Relaxed structures from a DFT study of the Al-terminated θ-CuAl2(110) / 4 atomic planes of bcc Ta(110) / Al-terminated θ-CuAl2(110) junction

They can include metastable forms and reference structures, such as a clean host or a free molecule. Learned potentials proposed many of the starting structures, and made any amorphous part.

The stack (Al80Cu48Ta40), relaxed in r2SCAN under constraints:
168
Lattice="4.7576 0 0 0 16.8246 0 0 0 45" pbc="T T F"
Al 4.517 1.33 6.5
Al 2.138 5.536 6.5
Al 4.517 9.742 6.5
Al 2.138 13.948 6.5
Cu 0.949 3.433 7.288
Cu 3.328 3.433 7.288
Cu 0.949 7.639 7.288
Cu 3.328 7.639 7.288
Cu 0.949 11.845 7.288
Cu 3.328 11.845 7.288
Cu 0.949 16.051 7.288
Cu 3.328 16.051 7.288
Al 2.138 1.33 8.075
Al 4.517 5.536 8.075
Al 2.138 9.742 8.075
Al 4.517 13.948 8.075
Al 4.517 2.674 9.424
Al 2.138 4.192 9.424
Al 2.138 6.88 9.424
Al 4.517 8.398 9.424
Al 4.517 11.086 9.424
Al 2.138 12.604 9.424
Al 2.138 15.292 9.424
Al 4.517 16.81 9.424
Al 2.138 1.33 10.774
Al 4.517 5.536 10.774
Al 2.138 9.742 10.774
Al 4.517 13.948 10.774
Cu 0.956 7.6 11.532
Cu 3.324 7.6 11.529
Cu 0.954 11.884 11.529
Cu 3.321 11.884 11.531
Cu 0.95 3.424 11.617
Cu 3.328 3.424 11.621
Cu 0.95 16.06 11.621
Cu 3.327 16.059 11.617
Al 4.517 9.743 11.954
Al 4.517 1.33 12.404
Al 2.139 5.527 12.352
Al 2.138 13.957 12.353
Al 2.142 8.382 13.628
Al 2.139 11.095 13.626
Al 4.515 6.918 13.679
Al 4.523 12.558 13.68
Al 2.137 2.736 13.833
Al 4.521 4.154 13.807
Al 4.516 15.323 13.806
Al 2.143 16.742 13.833
Al 4.521 9.737 14.454
Al 2.141 5.638 14.986
Al 2.141 13.839 14.986
Al 4.52 1.327 15.07
Cu 0.976 7.867 15.826
Cu 3.301 7.865 15.832
Cu 0.981 11.613 15.83
Cu 3.306 11.611 15.825
Cu 0.95 3.531 16.081
Cu 3.332 3.531 16.079
Cu 0.95 15.948 16.079
Cu 3.332 15.948 16.081
Al 4.52 5.751 16.206
Al 4.519 13.727 16.206
Al 2.141 1.327 16.299
Al 4.519 9.739 16.916
Ta 2.141 5.971 17.933
Ta 2.141 13.508 17.933
Ta 4.52 1.327 18.069
Ta 2.141 9.738 18.078
Ta 4.52 7.552 18.302
Ta 4.52 11.926 18.302
Ta 2.142 2.879 18.533
Ta 4.518 4.405 18.497
Ta 4.521 15.074 18.496
Ta 2.139 16.599 18.533
Ta 4.52 9.739 20.197
Ta 2.142 7.988 20.284
Ta 2.141 11.489 20.283
Ta 4.518 6.272 20.582
Ta 4.522 13.206 20.581
Ta 2.139 4.602 20.669
Ta 2.144 14.875 20.668
Ta 4.519 2.893 20.793
Ta 4.521 16.585 20.793
Ta 2.141 1.327 20.886
Ta 2.142 9.739 22.532
Ta 4.521 8.173 22.625
Ta 4.519 11.305 22.625
Ta 2.144 6.463 22.75
Ta 2.139 13.014 22.749
Ta 4.522 4.793 22.836
Ta 4.518 14.684 22.836
Ta 2.141 3.077 23.134
Ta 2.142 16.4 23.134
Ta 4.52 1.326 23.22
Ta 4.521 6.661 24.921
Ta 2.14 8.186 24.884
Ta 2.143 11.291 24.884
Ta 4.519 12.817 24.921
Ta 4.521 3.513 25.115
Ta 4.521 15.964 25.115
Ta 2.142 1.325 25.34
Ta 4.52 9.739 25.348
Ta 2.141 5.095 25.484
Ta 2.142 14.383 25.484
Al 4.521 1.326 26.502
Al 2.142 9.739 27.118
Al 4.52 5.314 27.212
Al 4.521 14.162 27.211
Cu 0.95 7.534 27.339
Cu 3.333 7.535 27.336
Cu 0.95 11.942 27.336
Cu 3.333 11.943 27.338
Cu 0.981 3.2 27.587
Cu 3.306 3.198 27.592
Cu 0.977 16.278 27.592
Cu 3.302 16.277 27.586
Al 4.52 9.738 28.348
Al 2.142 5.426 28.432
Al 2.142 14.05 28.432
Al 4.52 1.324 28.964
Al 4.518 6.91 29.612
Al 2.145 8.329 29.584
Al 2.139 11.147 29.585
Al 4.523 12.565 29.611
Al 4.524 4.145 29.738
Al 4.517 15.33 29.738
Al 2.14 2.681 29.791
Al 2.143 16.793 29.79
Al 4.521 9.74 31.014
Al 2.142 5.543 31.065
Al 2.143 13.937 31.065
Al 4.522 1.329 31.464
Cu 0.953 7.645 31.797
Cu 3.331 7.645 31.8
Cu 0.954 11.834 31.8
Cu 3.331 11.834 31.797
Cu 0.958 3.47 31.889
Cu 3.325 3.469 31.886
Cu 0.96 16.01 31.886
Cu 3.327 16.01 31.889
Al 2.143 1.327 32.644
Al 4.521 5.534 32.644
Al 2.143 9.74 32.644
Al 4.521 13.946 32.644
Al 4.521 2.671 33.994
Al 2.143 4.189 33.994
Al 2.143 6.878 33.994
Al 4.521 8.396 33.994
Al 4.521 11.084 33.994
Al 2.143 12.602 33.994
Al 2.143 15.29 33.994
Al 4.521 16.808 33.994
Al 2.143 1.327 35.343
Al 4.521 5.534 35.343
Al 2.143 9.74 35.343
Al 4.521 13.946 35.343
Cu 0.953 3.43 36.13
Cu 3.332 3.43 36.13
Cu 0.953 7.637 36.13
Cu 3.332 7.637 36.13
Cu 0.953 11.843 36.13
Cu 3.332 11.843 36.13
Cu 0.953 16.049 36.13
Cu 3.332 16.049 36.13
Al 4.521 1.327 36.918
Al 2.143 5.534 36.918
Al 4.521 9.74 36.918
Al 2.143 13.946 36.918

The stack (Al80Cu48Ta40), relaxed in r2SCAN under constraints:
168
Lattice="4.7576 0 0 0 16.8246 0 0 0 45" pbc="T T F"
Al 2.379 2.867 6.5
Al 0 7.073 6.5
Al 2.379 11.279 6.5
Al 0 15.485 6.5
Cu 1.189 0.764 7.288
Cu 3.568 0.764 7.288
Cu 1.189 4.97 7.288
Cu 3.568 4.97 7.288
Cu 1.189 9.176 7.288
Cu 3.568 9.176 7.288
Cu 1.189 13.382 7.288
Cu 3.568 13.382 7.288
Al 0 2.867 8.075
Al 2.379 7.073 8.075
Al 0 11.279 8.075
Al 2.379 15.485 8.075
Al 0 0.005 9.424
Al 2.379 1.523 9.424
Al 2.379 4.211 9.424
Al 0 5.729 9.424
Al 0 8.417 9.424
Al 2.379 9.935 9.424
Al 2.379 12.623 9.424
Al 0 14.141 9.424
Al 0 2.867 10.774
Al 2.379 7.073 10.774
Al 0 11.279 10.774
Al 2.379 15.485 10.774
Cu 1.197 4.93 11.535
Cu 3.564 4.929 11.532
Cu 1.195 9.214 11.527
Cu 3.562 9.214 11.529
Cu 1.191 0.759 11.614
Cu 3.568 0.758 11.618
Cu 1.19 13.391 11.617
Cu 3.568 13.39 11.613
Al 0 7.072 11.952
Al 2.379 11.287 12.347
Al 2.38 2.858 12.362
Al 0 15.487 12.393
Al 2.384 5.711 13.635
Al 2.381 8.423 13.621
Al 4.756 4.254 13.689
Al 0.007 9.886 13.676
Al 2.378 0.081 13.825
Al 0.004 1.502 13.803
Al 4.757 12.655 13.797
Al 2.383 14.081 13.821
Al 0.007 7.064 14.451
Al 2.382 2.984 15
Al 2.383 11.164 14.977
Al 0.003 15.497 15.052
Cu 1.22 5.199 15.841
Cu 3.542 5.198 15.845
Cu 1.224 8.932 15.826
Cu 3.547 8.929 15.821
Cu 1.189 0.883 16.071
Cu 3.575 0.885 16.07
Cu 1.192 13.282 16.057
Cu 3.572 13.283 16.059
Al 0.004 3.106 16.231
Al 0.003 11.041 16.196
Al 2.382 15.502 16.275
Al 0.004 7.059 16.906
Ta 2.382 10.828 17.908
Ta 2.382 3.322 17.964
Ta 0.004 15.525 18.03
Ta 2.383 7.05 18.066
Ta 0.006 9.223 18.32
Ta 4.756 4.911 18.362
Ta 2.383 0.25 18.512
Ta 0.005 1.752 18.504
Ta 0.004 12.411 18.453
Ta 2.381 13.957 18.504
Ta 2.383 5.329 20.333
Ta 0.004 7.061 20.28
Ta 2.382 8.799 20.253
Ta 0.004 10.558 20.552
Ta 2.384 12.17 20.578
Ta 2.381 1.932 20.718
Ta 0.003 3.562 20.657
Ta 0.004 13.942 20.705
Ta 0.004 0.278 20.818
Ta 2.383 15.542 20.816
Ta 2.382 7.127 22.594
Ta 0.003 8.688 22.595
Ta 0.005 5.473 22.693
Ta 2.382 10.288 22.707
Ta 2.383 3.844 22.754
Ta 0.003 12.061 22.833
Ta 2.382 13.673 22.86
Ta 2.382 0.345 23.132
Ta 0.003 2.077 23.079
Ta 0.005 15.431 23.159
Ta 2.381 5.653 24.908
Ta 0.002 7.155 24.9
Ta 0.005 10.273 24.907
Ta 2.382 11.819 24.959
Ta 2.387 2.494 25.05
Ta 2.38 15.007 25.092
Ta 0.003 0.356 25.346
Ta 0.004 4.084 25.448
Ta 2.382 8.705 25.382
Ta 0.004 13.402 25.504
Al 2.382 0.347 26.506
Al 0.004 8.728 27.137
Al 2.382 4.3 27.181
Al 2.383 13.19 27.216
Cu 1.197 6.522 27.341
Cu 3.569 6.521 27.342
Cu 1.194 10.948 27.355
Cu 3.571 10.947 27.353
Cu 1.166 2.207 27.571
Cu 3.602 2.208 27.568
Cu 1.162 15.298 27.586
Cu 3.596 15.302 27.591
Al 0.004 4.422 28.412
Al 2.383 8.733 28.36
Al 0.003 13.067 28.435
Al 2.379 0.341 28.961
Al 2.381 5.903 29.609
Al 0.008 7.324 29.588
Al 0.002 10.149 29.591
Al 2.387 11.575 29.615
Al 2.387 3.151 29.724
Al 2.379 14.344 29.736
Al 0.002 1.693 29.777
Al 0.004 15.807 29.791
Al 2.385 8.741 31.019
Al 0.005 4.546 31.05
Al 0.006 12.941 31.065
Al 2.385 0.332 31.46
Cu 1.194 6.645 31.799
Cu 3.575 6.646 31.794
Cu 1.195 10.838 31.795
Cu 3.575 10.838 31.8
Cu 1.188 2.474 31.878
Cu 3.579 2.474 31.88
Cu 1.19 15.015 31.886
Cu 3.581 15.015 31.883
Al 0.006 0.331 32.639
Al 2.385 4.537 32.639
Al 0.006 8.743 32.639
Al 2.385 12.949 32.639
Al 2.385 1.675 33.988
Al 0.006 3.193 33.988
Al 0.006 5.881 33.988
Al 2.385 7.399 33.988
Al 2.385 10.087 33.988
Al 0.006 11.605 33.988
Al 0.006 14.293 33.988
Al 2.385 15.811 33.988
Al 0.006 0.331 35.338
Al 2.385 4.537 35.338
Al 0.006 8.743 35.338
Al 2.385 12.949 35.338
Cu 1.195 2.434 36.125
Cu 3.574 2.434 36.125
Cu 1.195 6.64 36.125
Cu 3.574 6.64 36.125
Cu 1.195 10.846 36.125
Cu 3.574 10.846 36.125
Cu 1.195 15.052 36.125
Cu 3.574 15.052 36.125
Al 2.385 0.331 36.913
Al 0.006 4.537 36.913
Al 2.385 8.743 36.913
Al 0.006 12.949 36.913

The stack (Al80Cu48Ta40), relaxed in r2SCAN under constraints:
168
Lattice="4.7576 0 0 0 16.8246 0 0 0 45" pbc="T T F"
Al 2.379 2.867 6.5
Al 0 7.073 6.5
Al 2.379 11.279 6.5
Al 0 15.485 6.5
Cu 1.189 0.764 7.288
Cu 3.568 0.764 7.288
Cu 1.189 4.97 7.288
Cu 3.568 4.97 7.288
Cu 1.189 9.176 7.288
Cu 3.568 9.176 7.288
Cu 1.189 13.382 7.288
Cu 3.568 13.382 7.288
Al 0 2.867 8.075
Al 2.379 7.073 8.075
Al 0 11.279 8.075
Al 2.379 15.485 8.075
Al 0 0.005 9.424
Al 2.379 1.523 9.424
Al 2.379 4.211 9.424
Al 0 5.729 9.424
Al 0 8.417 9.424
Al 2.379 9.935 9.424
Al 2.379 12.623 9.424
Al 0 14.141 9.424
Al 0 2.867 10.774
Al 2.379 7.073 10.774
Al 0 11.279 10.774
Al 2.379 15.485 10.774
Cu 1.196 4.933 11.528
Cu 3.564 4.933 11.525
Cu 1.195 9.218 11.539
Cu 3.562 9.218 11.54
Cu 1.191 0.756 11.61
Cu 3.568 0.756 11.615
Cu 1.19 13.385 11.622
Cu 3.566 13.385 11.617
Al 0 7.073 11.952
Al 2.38 2.859 12.346
Al 2.379 11.287 12.378
Al 0 15.482 12.388
Al 2.381 5.741 13.614
Al 2.38 8.451 13.649
Al 4.755 4.275 13.674
Al 0.006 9.903 13.704
Al 2.377 0.068 13.814
Al 0.005 1.502 13.789
Al 4.755 12.642 13.814
Al 2.382 14.058 13.83
Al 0.004 7.101 14.449
Al 2.38 2.997 14.974
Al 2.382 11.166 15.026
Al 0.002 15.474 15.045
Cu 1.218 5.234 15.818
Cu 3.539 5.233 15.821
Cu 1.225 8.958 15.868
Cu 3.544 8.955 15.864
Cu 1.191 0.873 16.043
Cu 3.572 0.874 16.041
Cu 1.185 13.257 16.082
Cu 3.574 13.256 16.084
Al 0.002 3.132 16.186
Al 0.002 11.032 16.273
Al 2.38 15.465 16.262
Al 0.004 7.1 16.9
Ta 2.381 3.348 17.909
Ta 2.38 10.81 18.02
Ta 0.001 15.455 18.01
Ta 2.383 7.113 18.11
Ta 4.754 4.966 18.322
Ta 0.005 1.759 18.422
Ta 0.009 9.199 18.415
Ta 2.383 0.192 18.472
Ta 0 12.383 18.532
Ta 2.378 13.896 18.51
Ta 2.381 5.355 20.302
Ta 0.002 7.087 20.352
Ta 2.38 8.842 20.411
Ta 0.003 3.583 20.524
Ta 2.382 1.964 20.558
Ta 0.005 0.249 20.655
Ta 0.003 10.573 20.705
Ta 2.378 12.163 20.758
Ta 4.755 13.825 20.793
Ta 2.382 15.441 20.793
Ta 0.002 5.342 22.641
Ta 2.38 3.73 22.662
Ta 2.378 7.01 22.667
Ta 4.755 8.601 22.707
Ta 4.754 2.092 22.832
Ta 2.379 0.395 22.899
Ta 4.757 15.602 22.922
Ta 2.39 10.33 23.004
Ta 0.023 12.092 23.093
Ta 2.396 13.824 23.126
Ta 2.376 5.292 24.916
Ta 0.002 6.801 24.889
Ta 2.361 2.154 24.971
Ta 0.034 9.946 24.998
Ta 4.746 0.555 25.132
Ta 0.106 14.263 25.121
Ta 2.515 12.027 25.283
Ta 4.749 3.732 25.423
Ta 2.401 8.361 25.407
Ta 2.402 15.846 25.485
Al 0.159 12.055 26.488
Al 2.367 3.749 27.163
Al 0.014 8.147 27.155
Cu 1.183 5.937 27.343
Cu 3.573 5.941 27.34
Cu 1.149 1.576 27.4
Cu 3.542 1.563 27.406
Al 3.403 13.942 27.397
Cu 4.675 16.112 27.43
Cu 3.584 10.263 27.533
Cu 1.267 10.179 27.556
Cu 1.114 13.989 27.701
Al 4.744 3.756 28.393
Al 2.4 8.017 28.401
Al 2.282 16.317 28.357
Al 0.023 12.038 28.973
Al 4.729 0.894 29.607
Al 2.36 2.342 29.627
Al 2.371 5.153 29.601
Al 4.755 6.555 29.612
Al 0.011 9.282 29.724
Al 2.405 10.736 29.761
Al 4.732 14.956 29.753
Al 2.34 13.43 29.85
Al 4.744 3.727 31.047
Al 2.376 7.926 31.047
Al 2.353 16.355 31.028
Al 4.746 12.146 31.471
Cu 1.173 1.63 31.81
Cu 3.552 1.619 31.804
Cu 1.181 5.829 31.805
Cu 3.557 5.828 31.807
Cu 1.193 9.996 31.879
Cu 3.56 9.996 31.882
Cu 1.174 14.289 31.904
Cu 3.543 14.287 31.878
Al 2.367 3.728 32.646
Al 4.745 7.934 32.646
Al 2.367 12.14 32.646
Al 4.745 16.347 32.646
Al 2.367 0.866 33.995
Al 4.745 2.384 33.995
Al 4.745 5.072 33.995
Al 2.367 6.59 33.995
Al 2.367 9.278 33.995
Al 4.745 10.796 33.995
Al 4.745 13.485 33.995
Al 2.367 15.002 33.995
Al 2.367 3.728 35.344
Al 4.745 7.934 35.344
Al 2.367 12.14 35.344
Al 4.745 16.347 35.344
Cu 1.177 1.625 36.132
Cu 3.556 1.625 36.132
Cu 1.177 5.831 36.132
Cu 3.556 5.831 36.132
Cu 1.177 10.037 36.132
Cu 3.556 10.037 36.132
Cu 1.177 14.243 36.132
Cu 3.556 14.243 36.132
Al 4.745 3.728 36.919
Al 2.367 7.934 36.919
Al 4.745 12.14 36.919
Al 2.367 16.347 36.919

The stack (Al78Cu47Ta40), relaxed in r2SCAN under constraints:
165
Lattice="4.7576 0 0 0 16.8246 0 0 0 45" pbc="T T F"
Al 2.379 2.867 6.5
Al 0 7.073 6.5
Al 2.379 11.279 6.5
Al 0 15.485 6.5
Cu 1.189 0.764 7.288
Cu 3.568 0.764 7.288
Cu 1.189 4.97 7.288
Cu 3.568 4.97 7.288
Cu 1.189 9.176 7.288
Cu 3.568 9.176 7.288
Cu 1.189 13.382 7.288
Cu 3.568 13.382 7.288
Al 0 2.867 8.075
Al 2.379 7.073 8.075
Al 0 11.279 8.075
Al 2.379 15.485 8.075
Al 0 0.005 9.424
Al 2.379 1.523 9.424
Al 2.379 4.211 9.424
Al 0 5.729 9.424
Al 0 8.417 9.424
Al 2.379 9.935 9.424
Al 2.379 12.623 9.424
Al 0 14.141 9.424
Al 0 2.867 10.774
Al 2.379 7.073 10.774
Al 0 11.279 10.774
Al 2.379 15.485 10.774
Cu 1.196 4.93 11.532
Cu 3.564 4.93 11.531
Cu 1.194 9.216 11.532
Cu 3.561 9.216 11.534
Cu 1.191 0.758 11.616
Cu 3.567 0.757 11.62
Cu 1.19 13.388 11.62
Cu 3.567 13.388 11.616
Al 0 7.073 11.948
Al 2.38 2.859 12.361
Al 2.378 11.287 12.363
Al 0 15.485 12.392
Al 2.38 5.719 13.627
Al 2.378 8.429 13.631
Al 4.754 4.257 13.686
Al 0.004 9.889 13.689
Al 2.376 0.078 13.827
Al 0.003 1.5 13.804
Al 4.754 12.645 13.804
Al 2.381 14.068 13.827
Al 0.001 7.075 14.444
Al 2.379 2.987 14.999
Al 2.379 11.16 15.001
Al 4.757 15.486 15.05
Cu 1.217 5.213 15.833
Cu 3.537 5.21 15.839
Cu 1.221 8.938 15.842
Cu 3.541 8.936 15.836
Cu 1.187 0.882 16.068
Cu 3.572 0.881 16.067
Cu 1.184 13.266 16.064
Cu 3.571 13.266 16.068
Al 0.001 3.123 16.225
Al 4.757 11.027 16.233
Al 2.378 15.486 16.269
Al 0 7.069 16.892
Ta 2.381 3.36 17.959
Ta 2.378 10.792 17.961
Ta 0 15.481 18.017
Ta 2.379 7.086 18.096
Ta 0.002 4.956 18.362
Ta 0 9.188 18.359
Ta 2.381 0.221 18.502
Ta 0 1.772 18.479
Ta 0 12.385 18.49
Ta 2.374 13.917 18.49
Ta 2.387 5.348 20.332
Ta 0.004 7.091 20.34
Ta 2.383 8.835 20.348
Ta 2.38 1.976 20.643
Ta 0.004 3.583 20.613
Ta 0.003 10.543 20.625
Ta 2.377 12.155 20.644
Ta 0.002 0.274 20.721
Ta 4.756 13.884 20.721
Ta 2.379 15.479 20.774
Ta 2.396 7.16 22.619
Ta 0.021 5.388 22.684
Ta 0.001 8.773 22.719
Ta 2.395 3.697 22.766
Ta 2.381 0.352 22.941
Ta 2.367 10.404 22.921
Ta 4.743 12.104 22.9
Ta 0.011 2.031 23.021
Ta 2.366 13.762 22.975
Ta 4.755 15.531 23.035
Ta 2.415 5.5 24.763
Ta 0.038 7.048 24.818
Ta 2.412 1.977 25.13
Ta 4.692 10.504 25.092
Ta 4.733 13.761 25.145
Ta 2.369 15.474 25.136
Ta 0.036 3.81 25.328
Ta 2.401 8.63 25.261
Ta 2.335 12.188 25.335
Ta 0.009 0.298 25.438
Al 2.427 4.09 26.987
Al 0.057 8.593 27.018
Cu 1.244 6.3 27.174
Cu 3.629 6.286 27.169
Cu 1.745 10.434 27.262
Cu 1.176 2.088 27.44
Cu 3.655 2.063 27.447
Cu 1.232 14.493 27.368
Cu 3.619 14.607 27.367
Al 4.654 12.176 27.495
Al 2.373 16.791 27.606
Al 2.47 8.304 28.238
Al 0.049 4.237 28.261
Al 2.456 5.607 29.401
Al 0.083 7.039 29.395
Al 0.239 9.874 29.387
Al 2.592 11.287 29.4
Al 0.1 15.402 29.416
Al 0.081 1.247 29.473
Al 2.456 2.831 29.51
Al 2.481 13.949 29.472
Al 0.132 12.6 30.539
Al 2.485 16.772 30.596
Al 2.494 8.418 30.846
Al 0.109 4.172 30.872
Cu 3.675 6.301 31.544
Cu 3.724 10.508 31.537
Cu 1.298 2.045 31.57
Cu 3.668 2.047 31.572
Cu 1.296 6.29 31.555
Cu 1.332 10.53 31.562
Cu 1.299 14.698 31.566
Cu 3.684 14.682 31.557
Al 2.497 4.181 32.332
Al 0.118 8.387 32.332
Al 2.497 12.593 32.332
Al 0.118 16.799 32.332
Al 2.497 1.319 33.681
Al 0.118 2.837 33.681
Al 0.118 5.525 33.681
Al 2.497 7.043 33.681
Al 2.497 9.731 33.681
Al 0.118 11.249 33.681
Al 0.118 13.937 33.681
Al 2.497 15.455 33.681
Al 2.497 4.181 35.03
Al 0.118 8.387 35.03
Al 2.497 12.593 35.03
Al 0.118 16.799 35.03
Cu 1.307 2.078 35.818
Cu 3.686 2.078 35.818
Cu 1.307 6.284 35.818
Cu 3.686 6.284 35.818
Cu 1.307 10.49 35.818
Cu 3.686 10.49 35.818
Cu 1.307 14.696 35.818
Cu 3.686 14.696 35.818
Al 0.118 4.181 36.605
Al 2.497 8.387 36.605
Al 0.118 12.593 36.605
Al 2.497 16.799 36.605

The stack (Al80Cu48Ta40), relaxed in r2SCAN under constraints:
168
Lattice="4.7576 0 0 0 16.8246 0 0 0 45" pbc="T T F"
Al 2.379 2.867 6.5
Al 0 7.073 6.5
Al 2.379 11.279 6.5
Al 0 15.485 6.5
Cu 1.189 0.764 7.288
Cu 3.568 0.764 7.288
Cu 1.189 4.97 7.288
Cu 3.568 4.97 7.288
Cu 1.189 9.176 7.288
Cu 3.568 9.176 7.288
Cu 1.189 13.382 7.288
Cu 3.568 13.382 7.288
Al 0 2.867 8.075
Al 2.379 7.073 8.075
Al 0 11.279 8.075
Al 2.379 15.485 8.075
Al 0 0.005 9.424
Al 2.379 1.523 9.424
Al 2.379 4.211 9.424
Al 0 5.729 9.424
Al 0 8.417 9.424
Al 2.379 9.935 9.424
Al 2.379 12.623 9.424
Al 0 14.141 9.424
Al 0 2.867 10.774
Al 2.379 7.073 10.774
Al 0 11.279 10.774
Al 2.379 15.485 10.774
Cu 1.19 4.967 11.476
Cu 3.568 4.967 11.475
Cu 1.191 0.739 11.58
Cu 3.568 0.74 11.584
Cu 1.188 9.198 11.569
Cu 3.569 9.198 11.572
Cu 1.19 13.385 11.626
Cu 3.569 13.385 11.62
Al 2.378 2.857 12.273
Al 0.001 7.079 12.262
Al 2.38 11.285 12.367
Al 0 15.482 12.385
Al 4.756 4.127 13.484
Al 2.382 5.789 13.484
Al 0.004 1.433 13.746
Al 2.377 8.49 13.71
Al 2.377 0.061 13.785
Al 0.005 9.878 13.756
Al 4.756 12.675 13.828
Al 2.383 14.094 13.833
Al 2.381 2.82 14.926
Al 0.002 7.093 14.914
Al 2.382 11.262 15.022
Al 0.002 15.505 15.045
Cu 1.191 4.953 15.489
Cu 3.569 4.952 15.489
Cu 1.173 0.882 16.023
Cu 3.587 0.879 16.019
Cu 1.211 9.058 15.966
Cu 3.551 9.061 15.961
Al 2.379 6.827 16.144
Cu 1.192 13.38 16.096
Cu 3.57 13.38 16.1
Al 0.003 3.108 16.229
Al 0.004 11.189 16.268
Al 2.38 15.57 16.294
Ta 2.39 3.971 17.888
Ta 4.745 5.826 17.905
Ta 2.383 11.011 18.027
Ta 0 15.706 18.06
Ta 2.377 0.466 18.447
Ta 2.389 7.865 18.436
Ta 0.005 9.424 18.378
Ta 4.75 2.013 18.51
Ta 0.002 12.624 18.538
Ta 2.381 14.115 18.548
Ta 2.38 5.722 20.222
Ta 4.757 4.143 20.293
Ta 2.379 2.444 20.44
Ta 0 7.443 20.375
Ta 2.379 9.297 20.578
Ta 0 0.558 20.672
Ta 0.003 10.941 20.72
Ta 2.381 12.548 20.785
Ta 4.757 14.213 20.819
Ta 2.376 15.772 20.78
Ta 2.379 4.223 22.629
Ta 0 5.782 22.578
Ta 2.378 7.361 22.645
Ta 0.002 2.528 22.718
Ta 2.38 0.894 22.777
Ta 4.757 9.091 22.769
Ta 2.379 10.732 22.877
Ta 0.001 12.481 23.121
Ta 2.377 14.216 23.134
Ta 4.757 15.959 23.132
Ta 2.38 2.73 24.911
Ta 4.756 4.251 24.881
Ta 0.001 7.375 24.901
Ta 2.378 8.886 24.941
Ta 2.381 16.393 25.046
Ta 2.375 12.083 25.104
Ta 4.756 14.207 25.345
Ta 4.757 1.166 25.448
Ta 2.378 5.814 25.365
Ta 4.756 10.462 25.491
Al 2.378 14.245 26.509
Al 4.757 5.812 27.119
Al 2.378 1.375 27.181
Al 2.377 10.26 27.205
Cu 1.192 3.603 27.33
Cu 3.565 3.603 27.333
Cu 1.19 8.025 27.35
Cu 3.565 8.025 27.348
Cu 1.157 12.367 27.589
Cu 3.592 12.369 27.594
Cu 1.163 16.104 27.571
Cu 3.598 16.105 27.567
Al 2.378 5.814 28.349
Al 0 1.501 28.409
Al 4.755 10.138 28.429
Al 2.374 14.24 28.962
Al 2.377 2.984 29.602
Al 0.003 4.402 29.579
Al 4.755 7.225 29.587
Al 2.382 8.65 29.613
Al 2.383 0.23 29.723
Al 2.374 11.418 29.733
Al 0 12.883 29.793
Al 4.755 15.595 29.775
Al 0.003 1.619 31.048
Al 2.382 5.815 31.012
Al 0.004 10.012 31.061
Al 2.383 14.227 31.461
Cu 1.191 3.72 31.795
Cu 3.571 3.72 31.79
Cu 1.192 7.91 31.794
Cu 3.571 7.911 31.798
Cu 1.187 12.086 31.885
Cu 3.577 12.086 31.883
Cu 1.185 16.371 31.876
Cu 3.576 16.372 31.879
Al 2.382 1.61 32.639
Al 0.003 5.816 32.639
Al 2.382 10.022 32.639
Al 0.003 14.228 32.639
Al 0.003 0.266 33.988
Al 0.003 2.954 33.988
Al 2.382 4.472 33.988
Al 2.382 7.16 33.988
Al 0.003 8.678 33.988
Al 0.003 11.366 33.988
Al 2.382 12.884 33.988
Al 2.382 15.572 33.988
Al 2.382 1.61 35.338
Al 0.003 5.816 35.338
Al 2.382 10.022 35.338
Al 0.003 14.228 35.338
Cu 1.192 3.713 36.125
Cu 3.571 3.713 36.125
Cu 1.192 7.919 36.125
Cu 3.571 7.919 36.125
Cu 1.192 12.125 36.125
Cu 3.571 12.125 36.125
Cu 1.192 16.331 36.125
Cu 3.571 16.331 36.125
Al 0.003 1.61 36.913
Al 2.382 5.816 36.913
Al 0.003 10.022 36.913
Al 2.382 14.228 36.913
